Relaxed crystal structures

MnFeTeO6 (Pc), relaxed in r2SCAN+U:
{"group": "Pn", "cell": {"a": 4.618, "b": 4.622, "c": 9.115, "beta": 91.84}, "sites": [["Te", "2a", 0, 0.2406, 0], ["Mn", "2a", -0.0002, 0.2448, 0.3345], ["Fe", "2a", 0.9946, 0.2612, 0.6654], ["O", "2a", 0.2928, 0.533, 0.0045], ["O", "2a", 0.6966, 0.9407, 0.9969], ["O", "2a", 0.3005, 0.5597, 0.3417], ["O", "2a", 0.6907, 0.9594, 0.6582], ["O", "2a", 0.6854, 0.9455, 0.339], ["O", "2a", 0.3108, 0.5759, 0.6656]]}

CaMn2O4 (Fddd), relaxed in r2SCAN:
{"group": "Fddd", "origin": 2, "cell": {"a": 6.803, "b": 9.068, "c": 10.631}, "sites": [["Ca", "8a", 0.125, 0.125, 0.125], ["Mn", "16d", 0.5, 0.5, 0.5], ["O", "32h", 0.0246, 0.2919, 0.981]]}
